Computed properties of TaCr6Ge6 (P6/mmm)

TaCr6Ge6 was built from ZrCr6Ge6 (P6/mmm; itself a constructed crystal) by replacing Zr by Ta.

We optimised the atoms and lattice with plane-wave r2SCAN in VASP, keeping the symmetry. For comparison we relaxed it with PBEsol (VASP), the machine-learned potential PET-OMat-S and SOGGA (VASP).

Computing times, on virtual CPUs of a shared Intel Xeon server
Method | k-points | One run
r2SCAN (VASP) | 8×8×4 | not given
r2SCAN (GPAW) | 8×8×4 | 3.3 min on 8 CPUs
PBEsol (VASP) | 8×8×4 | not given
SOGGA (VASP) | 8×8×4 | not given
SCAN (VASP) | 8×8×4 | not given
PET-OMat-S | n/a | under 1 s on 1 CPU
PBEsol+DMFT (w2dynamics) | 8×8×4 | not given
One run is the wall time to compute the 13-atom cell from scratch, at fixed geometry with those k-points, plus any analysis of its bands, orbitals and charges, which differs between methods. DMFT's k-points and times are for primitive cells, which can have fewer atoms, and one run covers its bands and all the iterations of its loop.

The properties listed below are for a state with no moment on Cr. SOGGA is a GGA for solids, which keeps the gradient expansion to second order. The density of states is a broadened average over interpolated bands, and can be 20% or more from the value at the Fermi level itself.

{"space_group": "P6/mmm (No. 191)", "abc_angstrom": [4.961, 4.961, 8.228], "angles": [90, 90, 120], "sites": [["Cr", "6i", 0, 0.5, 0.2478], ["Ge", "2c", 0.3333, 0.6667, 0], ["Ge", "2d", 0.3333, 0.6667, 0.5], ["Ge", "2e", 0, 0, 0.3398], ["Ta", "1a", 0, 0, 0]]}

Property | Method and value
Formation energy (eV/atom) | r2SCAN gives 0.076, PBEsol gives −0.124, PET-OMat-S gives −0.064, SOGGA gives −0.180
Volume per atom (Å³) | r2SCAN gives 13.49, PBEsol gives 13.33, PET-OMat-S gives 13.78, SOGGA gives 13.22
Bulk modulus (GPa) | PET-OMat-S gives 170
Density of states within 0.4 eV of E_F (states/eV per atom) | r2SCAN gives 0.81, PBEsol gives 0.93, SOGGA gives 0.91

It has no band gap in r2SCAN, and the states at the Fermi level are mainly Cr d. Dynamical mean-field theory (PBEsol+DMFT in w2dynamics; U = 4.5 eV and J = 0.7 eV on Cr d) describes the paramagnet at 600 K. Such results depend on U and J. The paramagnet is a Fermi liquid. It has a mass enhancement of 1.4 and no large unscreened d moment.

At 0 K, PET-OMat-S finds no imaginary vibration in a supercell of 52 atoms. In r2SCAN it is unstable against its elements.